Relaxed structures: P-4m2 InGaP2(100) [zincblende (110)] on Pnnm RuP2(101)

3 cells of InGaP2(100) on 2 of RuP2(101), with [001] along [10-1]; the film is strained by +2.7% and −1.4% in the plane and −0.7% along its normal. The learned potential PET-MAD placed the film on the substrate, for up to three pairs of terminations. DFT then relaxed up to 6 Å on each side of the interface, with the rest of the substrate held and the rest of the film rigid, and the same atoms of each slab alone.

The interface (18 Ga, 18 In, 108 P and 36 Ru atoms), relaxed in r2SCAN+rVV10:
180
Lattice="5.8654 0 0 0 11.7828 0 0 0 57.6" pbc="T T F"
P 4.821 3.719 6.515
P 1.887 5.123 6.51
P 4.821 9.611 6.515
P 1.887 11.014 6.51
Ru 2.664 3.01 6.92
Ru 5.599 5.83 6.918
Ru 2.664 8.901 6.92
Ru 5.599 11.721 6.918
P 3.401 0.756 7.026
P 0.467 2.193 7.027
P 3.401 6.647 7.026
P 0.467 8.085 7.027
P 3.39 3.682 8.919
P 0.46 5.158 8.92
P 3.39 9.573 8.919
P 0.46 11.049 8.92
Ru 4.109 0.007 9.345
Ru 1.174 2.941 9.345
Ru 4.109 5.899 9.345
Ru 1.174 8.832 9.345
P 1.914 0.751 9.718
P 4.843 2.196 9.72
P 1.914 6.642 9.718
P 4.843 8.088 9.72
P 1.951 3.69 11.416
P 4.884 5.147 11.416
P 1.951 9.581 11.416
P 4.884 11.039 11.416
Ru 2.672 0 11.824
Ru 5.605 2.946 11.824
Ru 2.672 5.891 11.824
Ru 5.605 8.837 11.824
P 0.46 0.744 12.232
P 3.392 2.201 12.232
P 0.46 6.636 12.232
P 3.392 8.093 12.232
P 0.528 3.69 13.93
P 3.461 5.147 13.93
P 0.528 9.581 13.93
P 3.461 11.039 13.93
Ru 1.249 0 14.338
Ru 4.182 2.946 14.338
Ru 1.249 5.891 14.338
Ru 4.182 8.837 14.338
P 4.902 0.744 14.746
P 1.97 2.201 14.746
P 4.902 6.636 14.746
P 1.97 8.093 14.746
P 4.971 3.69 16.445
P 2.038 5.147 16.445
P 4.971 9.581 16.445
P 2.038 11.039 16.445
Ru 5.692 0 16.852
Ru 2.759 2.946 16.852
Ru 5.692 5.891 16.852
Ru 2.759 8.837 16.852
P 3.479 0.744 17.26
P 0.547 2.201 17.26
P 3.479 6.636 17.26
P 0.547 8.093 17.26
P 3.548 3.69 18.959
P 0.615 5.147 18.959
P 3.548 9.581 18.959
P 0.615 11.039 18.959
Ru 4.269 0 19.366
Ru 1.336 2.946 19.366
Ru 4.269 5.891 19.366
Ru 1.336 8.837 19.366
P 2.057 0.744 19.774
P 4.989 2.201 19.774
P 2.057 6.636 19.774
P 4.989 8.093 19.774
P 2.125 3.69 21.473
P 5.058 5.147 21.473
P 2.125 9.581 21.473
P 5.058 11.039 21.473
Ru 2.846 0 21.881
Ru 5.779 2.946 21.881
Ru 2.846 5.891 21.881
Ru 5.779 8.837 21.881
P 0.634 0.744 22.289
P 3.566 2.201 22.289
P 0.634 6.636 22.289
P 3.566 8.093 22.289
P 0.707 3.695 24.002
P 3.632 5.151 23.997
P 0.703 9.585 23.979
P 3.618 11.042 23.977
Ru 1.423 0.001 24.404
Ru 4.35 2.957 24.395
Ru 1.455 5.9 24.392
Ru 4.342 8.845 24.355
P 5.062 0.754 24.794
P 2.154 2.208 24.832
P 5.098 6.641 24.773
P 2.153 8.082 24.793
P 5.082 9.623 26.413
P 5.136 3.734 26.514
P 2.073 11.013 26.567
P 2.138 5.137 26.689
Ru 5.764 0.036 26.808
Ru 0.001 5.951 26.838
Ru 2.877 8.846 26.843
Ru 2.953 2.961 26.94
P 3.539 0.688 27.285
P 3.703 6.645 27.277
P 0.714 2.231 27.353
P 0.626 8.225 27.41
P 3.372 7.964 28.988
Ga 5.384 5.247 29.112
P 3.776 3.499 29.159
P 4.246 11.604 29.178
Ga 5.37 9.285 29.253
Ga 5.44 1.859 29.479
In 2.414 11.471 31.075
In 2.345 3.679 31.206
P 0.615 5.553 31.21
In 2.153 7.527 31.171
P 0.705 9.58 31.27
P 0.867 1.669 31.379
P 3.855 7.56 33.106
Ga 5.239 1.65 33.214
P 3.91 3.633 33.192
Ga 5.213 5.599 33.207
Ga 5.215 9.537 33.209
P 3.882 11.485 33.16
P 0.71 1.673 35.159
In 2.308 3.636 35.161
P 0.71 5.601 35.159
In 2.308 7.563 35.161
P 0.71 9.528 35.159
In 2.308 11.491 35.161
Ga 5.239 1.664 37.137
P 3.892 3.627 37.138
Ga 5.239 5.592 37.137
P 3.892 7.555 37.138
Ga 5.239 9.519 37.137
P 3.892 11.482 37.138
P 0.71 1.673 39.115
In 2.308 3.636 39.117
P 0.71 5.601 39.115
In 2.308 7.563 39.117
P 0.71 9.528 39.115
In 2.308 11.491 39.117
Ga 5.239 1.664 41.093
P 3.892 3.627 41.095
Ga 5.239 5.592 41.093
P 3.892 7.555 41.095
Ga 5.239 9.519 41.093
P 3.892 11.482 41.095
P 0.71 1.673 43.072
In 2.308 3.636 43.074
P 0.71 5.601 43.072
In 2.308 7.563 43.074
P 0.71 9.528 43.072
In 2.308 11.491 43.074
Ga 5.239 1.664 45.05
Ga 5.239 5.592 45.05
Ga 5.239 9.519 45.05
P 3.892 3.627 45.051
P 3.892 7.555 45.051
P 3.892 11.482 45.051
P 0.682 1.667 47.036
In 2.295 3.631 47.004
P 0.682 5.595 47.036
In 2.295 7.559 47.004
P 0.682 9.523 47.036
In 2.295 11.486 47.004
P 3.877 3.628 49.028
P 3.877 7.556 49.028
P 3.877 11.484 49.028
Ga 5.228 1.665 49.055
Ga 5.228 5.593 49.055
Ga 5.228 9.52 49.055
In 1.903 3.629 50.56
In 1.903 7.556 50.56
In 1.903 11.484 50.56
P 0.52 1.664 51.138
P 0.52 5.592 51.138
P 0.52 9.52 51.138

The strained slab of P-4m2 InGaP2(100) [zincblende (110)] alone (18 Ga, 18 In and 36 P atoms), relaxed in r2SCAN+rVV10:
72
Lattice="5.8654 0 0 0 11.7828 0 0 0 35.84" pbc="T T F"
P 3.786 3.646 6.836
P 3.786 7.573 6.836
P 3.786 11.501 6.836
Ga 4.843 1.682 7.551
Ga 4.843 5.609 7.551
Ga 4.843 9.537 7.551
In 2.309 3.647 8.936
In 2.309 7.574 8.936
In 2.309 11.502 8.936
P 0.718 1.683 9.113
P 0.718 5.61 9.113
P 0.718 9.538 9.113
P 3.85 3.647 11.005
P 3.85 7.574 11.005
P 3.85 11.502 11.005
Ga 5.207 1.683 11.074
Ga 5.207 5.611 11.074
Ga 5.207 9.538 11.074
P 0.695 1.684 13.017
In 2.293 3.647 13.019
P 0.695 5.612 13.017
In 2.293 7.574 13.019
P 0.695 9.539 13.017
In 2.293 11.502 13.019
Ga 5.224 1.675 14.995
P 3.877 3.638 14.997
Ga 5.224 5.602 14.995
P 3.877 7.566 14.997
Ga 5.224 9.53 14.995
P 3.877 11.493 14.997
P 0.695 1.684 16.974
In 2.293 3.647 16.975
P 0.695 5.612 16.974
In 2.293 7.574 16.975
P 0.695 9.539 16.974
In 2.293 11.502 16.975
Ga 5.224 1.675 18.952
P 3.877 3.638 18.953
Ga 5.224 5.602 18.952
P 3.877 7.566 18.953
Ga 5.224 9.53 18.952
P 3.877 11.493 18.953
P 0.695 1.684 20.93
In 2.293 3.647 20.932
P 0.695 5.612 20.93
In 2.293 7.574 20.932
P 0.695 9.539 20.93
In 2.293 11.502 20.932
Ga 5.224 1.675 22.908
P 3.877 3.638 22.909
Ga 5.224 5.602 22.908
P 3.877 7.566 22.909
Ga 5.224 9.53 22.908
P 3.877 11.493 22.909
P 0.667 1.678 24.894
In 2.28 3.642 24.862
P 0.667 5.606 24.894
In 2.28 7.57 24.862
P 0.667 9.533 24.894
In 2.28 11.497 24.862
Ga 5.213 1.676 26.913
P 3.862 3.639 26.887
Ga 5.213 5.603 26.913
P 3.862 7.567 26.887
Ga 5.213 9.531 26.913
P 3.862 11.495 26.887
In 1.888 3.639 28.418
In 1.888 7.567 28.418
In 1.888 11.495 28.418
P 0.505 1.675 28.996
P 0.505 5.603 28.996
P 0.505 9.53 28.996

The interface (18 Ga, 18 In, 108 P and 36 Ru atoms), relaxed in r2SCAN+rVV10:
180
Lattice="5.8654 0 0 0 11.7828 0 0 0 60.48" pbc="T T F"
P 4.821 3.719 7.849
P 1.887 5.123 7.844
P 4.821 9.611 7.849
P 1.887 11.014 7.844
Ru 2.664 3.01 8.254
Ru 5.599 5.83 8.252
Ru 2.664 8.901 8.254
Ru 5.599 11.721 8.252
P 3.401 0.756 8.359
P 0.467 2.193 8.361
P 3.401 6.647 8.359
P 0.467 8.085 8.361
P 3.39 3.682 10.253
P 0.46 5.158 10.253
P 3.39 9.573 10.253
P 0.46 11.049 10.253
Ru 4.109 0.007 10.678
Ru 1.174 2.941 10.679
Ru 4.109 5.899 10.678
Ru 1.174 8.832 10.679
P 1.914 0.751 11.052
P 4.843 2.196 11.053
P 1.914 6.642 11.052
P 4.843 8.088 11.053
P 1.951 3.69 12.75
P 4.884 5.147 12.75
P 1.951 9.581 12.75
P 4.884 11.039 12.75
Ru 2.672 0 13.157
Ru 5.605 2.946 13.157
Ru 2.672 5.891 13.157
Ru 5.605 8.837 13.157
P 0.46 0.744 13.565
P 3.392 2.201 13.565
P 0.46 6.636 13.565
P 3.392 8.093 13.565
P 0.528 3.69 15.264
P 3.461 5.147 15.264
P 0.528 9.581 15.264
P 3.461 11.039 15.264
Ru 1.249 0 15.672
Ru 4.182 2.946 15.672
Ru 1.249 5.891 15.672
Ru 4.182 8.837 15.672
P 4.902 0.744 16.079
P 1.97 2.201 16.079
P 4.902 6.636 16.079
P 1.97 8.093 16.079
P 4.971 3.69 17.778
P 2.038 5.147 17.778
P 4.971 9.581 17.778
P 2.038 11.039 17.778
Ru 5.692 0 18.186
Ru 2.759 2.946 18.186
Ru 5.692 5.891 18.186
Ru 2.759 8.837 18.186
P 3.479 0.744 18.594
P 0.547 2.201 18.594
P 3.479 6.636 18.594
P 0.547 8.093 18.594
P 3.548 3.69 20.292
P 0.615 5.147 20.292
P 3.548 9.581 20.292
P 0.615 11.039 20.292
Ru 4.269 0 20.7
Ru 1.336 2.946 20.7
Ru 4.269 5.891 20.7
Ru 1.336 8.837 20.7
P 2.057 0.744 21.108
P 4.989 2.201 21.108
P 2.057 6.636 21.108
P 4.989 8.093 21.108
P 2.125 3.69 22.806
P 5.058 5.147 22.806
P 2.125 9.581 22.806
P 5.058 11.039 22.806
Ru 2.846 0 23.214
Ru 5.779 2.946 23.214
Ru 2.846 5.891 23.214
Ru 5.779 8.837 23.214
P 0.634 0.744 23.622
P 3.566 2.201 23.622
P 0.634 6.636 23.622
P 3.566 8.093 23.622
P 0.695 3.693 25.316
P 3.608 5.146 25.325
P 0.7 9.589 25.332
P 3.623 11.036 25.319
Ru 4.329 2.965 25.674
Ru 4.333 8.839 25.744
Ru 1.453 11.781 25.71
Ru 1.418 5.893 25.765
P 5.084 0.751 26.065
P 2.15 2.197 26.13
P 5.049 6.635 26.158
P 2.145 8.091 26.178
P 5.107 3.714 27.735
P 2.089 5.111 27.941
P 5.119 9.648 27.85
P 2.129 11.046 28.007
Ru 5.85 0.059 28.097
Ru 2.912 2.932 28.174
Ru 5.766 5.941 28.207
Ru 2.94 8.869 28.333
P 0.744 8.126 28.545
P 3.687 0.773 28.586
P 0.674 2.278 28.611
P 3.523 6.585 28.716
P 3.378 1.993 30.406
In 5.487 3.486 30.616
P 3.698 9.516 30.603
In 5.53 11.31 30.587
P 4.038 5.706 30.693
In 5.49 7.753 30.902
Ga 2.372 1.703 32.56
P 1.14 3.723 32.631
Ga 2.546 5.63 32.628
Ga 2.531 9.563 32.638
P 1.106 11.495 32.647
P 1.259 7.594 32.739
P 3.79 1.715 34.538
In 5.419 3.661 34.605
P 3.845 5.628 34.617
In 5.417 7.597 34.625
P 3.847 9.576 34.618
In 5.402 11.553 34.621
Ga 2.495 1.712 36.578
P 1.147 3.675 36.579
Ga 2.495 5.64 36.578
P 1.147 7.603 36.579
Ga 2.495 9.568 36.578
P 1.147 11.531 36.579
P 3.831 1.722 38.556
In 5.429 3.684 38.558
P 3.831 5.649 38.556
In 5.429 7.612 38.558
P 3.831 9.577 38.556
In 5.429 11.539 38.558
Ga 2.495 1.712 40.534
P 1.147 3.675 40.536
Ga 2.495 5.64 40.534
P 1.147 7.603 40.536
Ga 2.495 9.568 40.534
P 1.147 11.531 40.536
P 3.831 1.722 42.513
In 5.429 3.684 42.515
P 3.831 5.649 42.513
In 5.429 7.612 42.515
P 3.831 9.577 42.513
In 5.429 11.539 42.515
Ga 2.495 1.712 44.491
P 1.147 3.675 44.492
Ga 2.495 5.64 44.491
P 1.147 7.603 44.492
Ga 2.495 9.568 44.491
P 1.147 11.531 44.492
P 3.831 1.722 46.469
In 5.429 3.684 46.471
P 3.831 5.649 46.469
In 5.429 7.612 46.471
P 3.831 9.577 46.469
In 5.429 11.539 46.471
Ga 2.474 1.722 48.411
Ga 2.474 5.649 48.411
Ga 2.474 9.577 48.411
P 1.118 3.685 48.478
P 1.118 7.613 48.478
P 1.118 11.54 48.478
P 3.849 1.721 50.372
P 3.849 5.649 50.372
P 3.849 9.576 50.372
In 5.439 3.685 50.545
In 5.439 7.612 50.545
In 5.439 11.54 50.545
Ga 2.128 1.719 51.948
Ga 2.128 5.646 51.948
Ga 2.128 9.574 51.948
P 1.057 3.681 52.643
P 1.057 7.609 52.643
P 1.057 11.537 52.643

The strained slab of P-4m2 InGaP2(100) [zincblende (110)] alone (18 Ga, 18 In and 36 P atoms), relaxed in r2SCAN+rVV10:
72
Lattice="5.8654 0 0 0 11.7828 0 0 0 35.84" pbc="T T F"
P 3.518 1.738 6.849
P 3.518 5.666 6.849
P 3.518 9.593 6.849
In 4.907 3.702 7.418
In 4.907 7.63 7.418
In 4.907 11.557 7.418
Ga 2.375 1.739 8.923
Ga 2.375 5.666 8.923
Ga 2.375 9.594 8.922
P 1.018 3.703 8.951
P 1.018 7.63 8.95
P 1.018 11.557 8.95
P 3.684 1.739 10.949
P 3.684 5.667 10.949
P 3.684 9.595 10.949
In 5.295 3.703 10.967
In 5.295 7.631 10.967
In 5.295 11.558 10.967
Ga 2.369 1.737 12.931
P 1.022 3.701 12.932
Ga 2.369 5.665 12.931
P 1.022 7.628 12.932
Ga 2.369 9.593 12.931
P 1.022 11.556 12.932
P 3.706 1.747 14.909
In 5.303 3.709 14.911
P 3.706 5.674 14.909
In 5.303 7.637 14.911
P 3.706 9.602 14.909
In 5.303 11.565 14.911
Ga 2.369 1.737 16.887
P 1.022 3.701 16.889
Ga 2.369 5.665 16.887
P 1.022 7.628 16.889
Ga 2.369 9.593 16.887
P 1.022 11.556 16.889
P 3.706 1.747 18.866
In 5.303 3.709 18.867
P 3.706 5.674 18.866
In 5.303 7.637 18.867
P 3.706 9.602 18.866
In 5.303 11.565 18.867
Ga 2.369 1.737 20.844
P 1.022 3.701 20.845
Ga 2.369 5.665 20.844
P 1.022 7.628 20.845
Ga 2.369 9.593 20.844
P 1.022 11.556 20.845
P 3.706 1.747 22.822
In 5.303 3.709 22.824
P 3.706 5.674 22.822
In 5.303 7.637 22.824
P 3.706 9.602 22.822
In 5.303 11.565 22.824
Ga 2.349 1.747 24.764
P 0.993 3.71 24.831
Ga 2.349 5.674 24.764
P 0.993 7.638 24.831
Ga 2.349 9.602 24.764
P 0.993 11.566 24.831
P 3.724 1.746 26.725
P 3.724 5.674 26.725
P 3.724 9.601 26.725
In 5.313 3.71 26.898
In 5.313 7.637 26.898
In 5.313 11.565 26.898
Ga 2.003 1.744 28.301
Ga 2.003 5.671 28.301
Ga 2.003 9.599 28.301
P 0.932 3.707 28.996
P 0.932 7.634 28.996
P 0.932 11.562 28.996
